Relaxed structures: Fm-3m Ag(111) on F-43m GaP(110)

17 cells of Ag(111) on 6 of GaP(110), with [2-31] along [1-10]; the film is strained by +2.8% and −0.7% in the plane and −0.6% along its normal. The learned potential PET-MAD placed the film on the substrate, for up to three pairs of terminations. DFT then relaxed up to 6 Å on each side of the interface, with the rest of the substrate held and the rest of the film rigid, and the same atoms of each slab alone.

The interface (Ag85Ga60P60), relaxed in r2SCAN+rVV10:
205
Lattice="7.6854 0 0 0 16.3033 0 0 0 43.2" pbc="T T F"
P 3.837 1.202 7.083
P 7.679 1.202 7.083
P 3.837 6.637 7.083
P 7.679 6.637 7.083
P 3.837 12.071 7.083
P 7.679 12.071 7.083
Ga 1.916 2.338 7.683
Ga 5.758 2.338 7.683
Ga 1.916 7.773 7.683
Ga 5.758 7.773 7.683
Ga 1.916 13.207 7.683
Ga 5.758 13.207 7.683
Ga -0.001 0.001 9.133
Ga 3.842 0.001 9.133
Ga -0.001 5.435 9.133
Ga 3.842 5.435 9.133
Ga -0.001 10.87 9.133
Ga 3.842 10.87 9.133
P 1.919 4.078 9.219
P 5.762 4.078 9.219
P 1.919 9.512 9.219
P 5.762 9.512 9.219
P 1.919 14.946 9.219
P 5.762 14.946 9.219
P -0.001 1.336 11.11
P 3.842 1.336 11.11
Ga 1.922 2.704 11.147
Ga 5.765 2.704 11.147
P -0.001 6.77 11.11
P 3.842 6.77 11.11
Ga 1.922 8.138 11.147
Ga 5.765 8.138 11.147
P -0.001 12.205 11.11
P 3.842 12.205 11.11
Ga 1.922 13.572 11.147
Ga 5.765 13.572 11.147
Ga 0 0 13.046
Ga 3.843 0 13.046
P 1.921 4.076 13.046
P 5.764 4.076 13.046
Ga 0 5.434 13.046
Ga 3.843 5.434 13.046
P 1.921 9.51 13.046
P 5.764 9.51 13.046
Ga 0 10.869 13.046
Ga 3.843 10.869 13.046
P 1.921 14.945 13.046
P 5.764 14.945 13.046
P 0 1.359 14.967
P 3.843 1.359 14.967
Ga 1.921 2.717 14.967
Ga 5.764 2.717 14.967
P 0 6.793 14.967
P 3.843 6.793 14.967
Ga 1.921 8.152 14.967
Ga 5.764 8.152 14.967
P 0 12.227 14.967
P 3.843 12.227 14.967
Ga 1.921 13.586 14.967
Ga 5.764 13.586 14.967
Ga 0 0 16.889
Ga 3.843 0 16.889
P 1.921 4.076 16.889
P 5.764 4.076 16.889
Ga 0 5.434 16.889
Ga 3.843 5.434 16.889
P 1.921 9.51 16.889
P 5.764 9.51 16.889
Ga 0 10.869 16.889
Ga 3.843 10.869 16.889
P 1.921 14.945 16.889
P 5.764 14.945 16.889
P 0 1.359 18.81
P 3.843 1.359 18.81
Ga 1.921 2.717 18.81
Ga 5.764 2.717 18.81
P 0 6.793 18.81
P 3.843 6.793 18.81
Ga 1.921 8.152 18.81
Ga 5.764 8.152 18.81
P 0 12.227 18.81
P 3.843 12.227 18.81
Ga 1.921 13.586 18.81
Ga 5.764 13.586 18.81
P 1.917 4.08 20.737
P 5.766 4.104 20.704
Ga 0.008 5.447 20.744
Ga 3.836 5.44 20.737
P 5.77 9.502 20.745
Ga 0.007 10.854 20.735
Ga 3.841 10.857 20.738
P 1.921 14.93 20.726
P 5.767 14.941 20.733
Ga 0.008 16.286 20.718
Ga 3.839 16.28 20.707
P 1.926 9.486 20.755
P 3.84 1.387 22.577
P 7.676 1.356 22.618
Ga 5.773 2.691 22.559
P 3.838 12.247 22.645
P 7.674 12.234 22.649
Ga 1.911 2.709 22.655
P 0.014 6.766 22.702
P 3.877 6.783 22.672
Ga 1.935 8.117 22.692
Ga 5.785 8.137 22.674
Ga 1.906 13.582 22.659
Ga 5.762 13.585 22.659
Ga 3.794 16.301 24.424
Ga 3.996 5.338 24.514
Ga 3.821 10.861 24.517
P 1.856 14.988 24.528
Ga 7.606 0.048 24.556
P 5.853 3.868 24.571
P 2.042 3.996 24.621
Ga 0.048 5.337 24.586
P 1.902 9.5 24.59
P 5.753 9.456 24.631
Ga 7.668 10.908 24.57
P 5.679 14.886 24.618
Ag 6.271 2.047 26.478
Ag 3.515 2.89 26.638
Ag 5.373 7.782 26.576
Ag 4.584 13.496 26.595
Ag 1.255 1.048 26.739
Ag 2.313 11.622 26.726
Ag 7.299 12.525 26.719
Ag 0.389 6.788 26.788
Ag 2.631 8.641 26.816
Ag 0.866 3.907 26.903
Ag 5.836 4.997 26.883
Ag 3.158 5.9 26.895
Ag 7.658 9.657 26.927
Ag 4.97 10.712 26.902
Ag 1.838 14.393 26.892
Ag 6.762 15.47 26.939
Ag 4.022 0.174 26.954
Ag 2.926 1.448 29.136
Ag 0.195 2.346 29.11
Ag 5.195 3.309 29.054
Ag 2.531 4.284 29.15
Ag 4.777 6.241 29.149
Ag 7.006 8.105 29.132
Ag 4.318 9.071 29.109
Ag 1.638 10.053 29.148
Ag 3.871 11.999 29.104
Ag 1.152 12.909 29.138
Ag 6.134 13.854 29.108
Ag 3.46 14.826 29.149
Ag 5.688 0.481 29.17
Ag 7.491 5.231 29.157
Ag 2.032 7.175 29.154
Ag 6.598 11.01 29.169
Ag 0.74 15.785 29.153
Ag 7.326 0.812 31.455
Ag 4.613 1.771 31.455
Ag 1.901 2.73 31.455
Ag 6.873 3.689 31.455
Ag 4.161 4.648 31.455
Ag 1.448 5.607 31.455
Ag 6.421 6.566 31.455
Ag 3.709 7.525 31.455
Ag 0.996 8.484 31.455
Ag 5.969 9.443 31.455
Ag 3.257 10.402 31.455
Ag 0.544 11.361 31.455
Ag 5.517 12.32 31.455
Ag 2.805 13.279 31.455
Ag 0.092 14.238 31.455
Ag 5.065 15.197 31.455
Ag 2.353 16.156 31.455
Ag 3.998 0.216 33.774
Ag 1.285 1.175 33.774
Ag 6.258 2.135 33.774
Ag 3.546 3.094 33.774
Ag 0.833 4.053 33.774
Ag 5.806 5.011 33.774
Ag 3.094 5.971 33.774
Ag 0.381 6.93 33.774
Ag 5.354 7.889 33.774
Ag 2.642 8.848 33.774
Ag 7.615 9.807 33.774
Ag 4.902 10.766 33.774
Ag 2.189 11.725 33.774
Ag 7.162 12.684 33.774
Ag 4.45 13.643 33.774
Ag 1.738 14.602 33.774
Ag 6.71 15.561 33.774
Ag 5.643 0.574 36.11
Ag 2.93 1.533 36.11
Ag 0.218 2.492 36.11
Ag 5.191 3.451 36.11
Ag 2.478 4.41 36.11
Ag 7.451 5.369 36.11
Ag 4.739 6.328 36.11
Ag 2.026 7.287 36.11
Ag 6.999 8.246 36.11
Ag 4.287 9.205 36.11
Ag 1.574 10.164 36.11
Ag 6.547 11.123 36.11
Ag 3.835 12.082 36.11
Ag 1.122 13.041 36.11
Ag 6.095 14 36.11
Ag 3.382 14.959 36.11
Ag 0.67 15.918 36.11

The strained slab of Fm-3m Ag(111) alone (Ag85), relaxed in r2SCAN+rVV10:
85
Lattice="7.6854 0 0 0 16.3033 0 0 0 22.4" pbc="T T F"
Ag 4.043 0.094 6.543
Ag 1.332 1.053 6.543
Ag 6.304 2.013 6.543
Ag 3.593 2.973 6.543
Ag 0.877 3.929 6.542
Ag 5.853 4.891 6.542
Ag 3.139 5.848 6.541
Ag 0.426 6.808 6.544
Ag 5.399 7.765 6.543
Ag 2.687 8.724 6.543
Ag 7.659 9.685 6.545
Ag 4.947 10.641 6.543
Ag 2.235 11.601 6.541
Ag 7.21 12.559 6.545
Ag 4.496 13.519 6.541
Ag 1.783 14.481 6.541
Ag 6.759 15.439 6.546
Ag 5.691 0.45 8.88
Ag 2.98 1.41 8.88
Ag 0.266 2.367 8.88
Ag 5.238 3.328 8.881
Ag 2.524 4.285 8.879
Ag 7.496 5.242 8.88
Ag 4.784 6.204 8.88
Ag 2.071 7.16 8.879
Ag 7.045 8.118 8.881
Ag 4.333 9.08 8.881
Ag 1.621 10.041 8.879
Ag 6.593 10.997 8.88
Ag 3.883 11.958 8.879
Ag 1.17 12.917 8.881
Ag 6.144 13.875 8.879
Ag 3.431 14.835 8.879
Ag 0.719 15.795 8.881
Ag 7.331 0.811 11.205
Ag 4.619 1.77 11.205
Ag 1.906 2.729 11.205
Ag 6.879 3.688 11.205
Ag 4.167 4.647 11.205
Ag 1.454 5.606 11.205
Ag 6.427 6.566 11.205
Ag 3.715 7.524 11.205
Ag 1.002 8.483 11.205
Ag 5.975 9.443 11.205
Ag 3.263 10.402 11.205
Ag 0.55 11.361 11.205
Ag 5.523 12.32 11.205
Ag 2.811 13.279 11.205
Ag 0.098 14.238 11.205
Ag 5.071 15.197 11.205
Ag 2.358 16.156 11.205
Ag 4.004 0.216 13.523
Ag 1.291 1.175 13.523
Ag 6.264 2.134 13.523
Ag 3.551 3.093 13.523
Ag 0.839 4.052 13.523
Ag 5.812 5.011 13.523
Ag 3.099 5.97 13.523
Ag 0.387 6.929 13.523
Ag 5.36 7.888 13.523
Ag 2.647 8.847 13.523
Ag 7.62 9.806 13.523
Ag 4.908 10.765 13.523
Ag 2.195 11.724 13.523
Ag 7.168 12.683 13.523
Ag 4.456 13.642 13.523
Ag 1.743 14.601 13.523
Ag 6.716 15.56 13.523
Ag 5.649 0.573 15.859
Ag 2.936 1.532 15.859
Ag 0.224 2.491 15.859
Ag 5.197 3.45 15.859
Ag 2.484 4.409 15.859
Ag 7.457 5.368 15.859
Ag 4.744 6.327 15.859
Ag 2.032 7.286 15.859
Ag 7.005 8.245 15.859
Ag 4.292 9.204 15.859
Ag 1.58 10.163 15.859
Ag 6.553 11.122 15.859
Ag 3.84 12.081 15.859
Ag 1.128 13.04 15.859
Ag 6.101 13.999 15.859
Ag 3.388 14.958 15.859
Ag 0.676 15.917 15.859
